Relaxed crystal structures

Sr2PtTiO6 (I4/m), relaxed in HSE06:
{"group": "I4/m", "cell": {"a": 5.511, "c": 7.873}, "sites": [["Sr", "4d", 0, 0.5, 0.25], ["Pt", "2a", 0, 0, 0], ["Ti", "2b", 0, 0, 0.5], ["O", "4e", 0, 0, 0.2531], ["O", "8h", 0.2211, 0.2858, 0]]}

Ca2TiSiO6 (I4/m), relaxed in HSE06:
{"group": "I4/m", "cell": {"a": 5.199, "c": 7.453}, "sites": [["Ca", "4d", 0, 0.5, 0.25], ["Si", "2a", 0, 0, 0], ["Ti", "2b", 0, 0, 0.5], ["O", "4e", 0, 0, 0.2402], ["O", "8h", 0.202, 0.2772, 0]]}

Ca2TiGeO6 (I4/m), relaxed in HSE06:
{"group": "I4/m", "cell": {"a": 5.294, "c": 7.639}, "sites": [["Ca", "4d", 0, 0.5, 0.25], ["Ge", "2a", 0, 0, 0], ["Ti", "2b", 0, 0, 0.5], ["O", "4e", 0, 0, 0.2467], ["O", "8h", 0.1959, 0.2963, 0]]}

NaLaTiO4 (I4mm), relaxed in HSE06:
{"group": "I4mm", "cell": {"a": 3.785, "c": 12.5}, "sites": [["La", "2a", 0, 0, 0.359], ["Na", "2a", 0, 0, 0.656], ["Ti", "2a", 0, 0, 0.023], ["O", "4b", 0, 0.5, -0.0023], ["O", "2a", 0, 0, 0.1663], ["O", "2a", 0, 0, 0.8389]]}

La2BeTiO6 (R-3), relaxed in HSE06:
{"group": "R-3", "cell": {"a": 5.382, "c": 13.081}, "sites": [["La", "6c", 0, 0, 0.2494], ["Be", "3a", 0, 0, 0], ["Ti", "3b", 0, 0, 0.5], ["O", "18f", 0.2056, 0.3284, 0.0821]]}

Ca2TiGeO6 (C2/m), relaxed in HSE06:
{"group": "I2/m", "cell": {"a": 5.352, "b": 5.338, "c": 7.502, "beta": 90.13}, "sites": [["Ca", "4i", 0.4916, 0, 0.2507], ["Ge", "2a", 0, 0, 0], ["Ti", "2c", 0, 0, 0.5], ["O", "4i", 0.9276, 0, 0.2462], ["O", "8j", 0.2459, 0.2467, 0.0388]]}

Ca2TiGeO6 (R-3), relaxed in HSE06:
{"group": "R-3", "cell": {"a": 5.346, "c": 12.988}, "sites": [["Ca", "6c", 0, 0, 0.2491], ["Ge", "3a", 0, 0, 0], ["Ti", "3b", 0, 0, 0.5], ["O", "18f", 0.2242, 0.3278, 0.0824]]}

Cd2TiGeO6 (R-3), relaxed in HSE06:
{"group": "R-3", "cell": {"a": 5.287, "c": 13.138}, "sites": [["Cd", "6c", 0, 0, 0.2508], ["Ge", "3a", 0, 0, 0], ["Ti", "3b", 0, 0, 0.5], ["O", "18f", 0.2465, 0.3271, 0.0822]]}

LiLaTiO4 (I4mm), relaxed in HSE06:
{"group": "I4mm", "cell": {"a": 3.707, "c": 12.783}, "sites": [["La", "2a", 0, 0, 0.367], ["Li", "2a", 0, 0, 0.6896], ["Ti", "2a", 0, 0, 0.0386], ["O", "4b", 0, 0.5, 0.0022], ["O", "2a", 0, 0, 0.1759], ["O", "2a", 0, 0, 0.833]]}

Ca2TiGeO6 (P4/m), relaxed in HSE06:
{"group": "P4/m", "cell": {"a": 5.277, "c": 3.854}, "sites": [["Ca", "2f", 0, 0.5, 0.5], ["Ge", "1a", 0, 0, 0], ["Ti", "1c", 0.5, 0.5, 0], ["O", "1b", 0, 0, 0.5], ["O", "1d", 0.5, 0.5, 0.5], ["O", "4j", 0.1967, 0.2945, 0]]}

Sr2TiSiO6 (Fm-3m), relaxed in HSE06:
{"group": "Fm-3m", "cell": {"a": 7.531}, "sites": [["Sr", "8c", 0.25, 0.25, 0.25], ["Si", "4a", 0, 0, 0], ["Ti", "4b", 0.5, 0.5, 0.5], ["O", "24e", 0.2401, 0, 0]]}
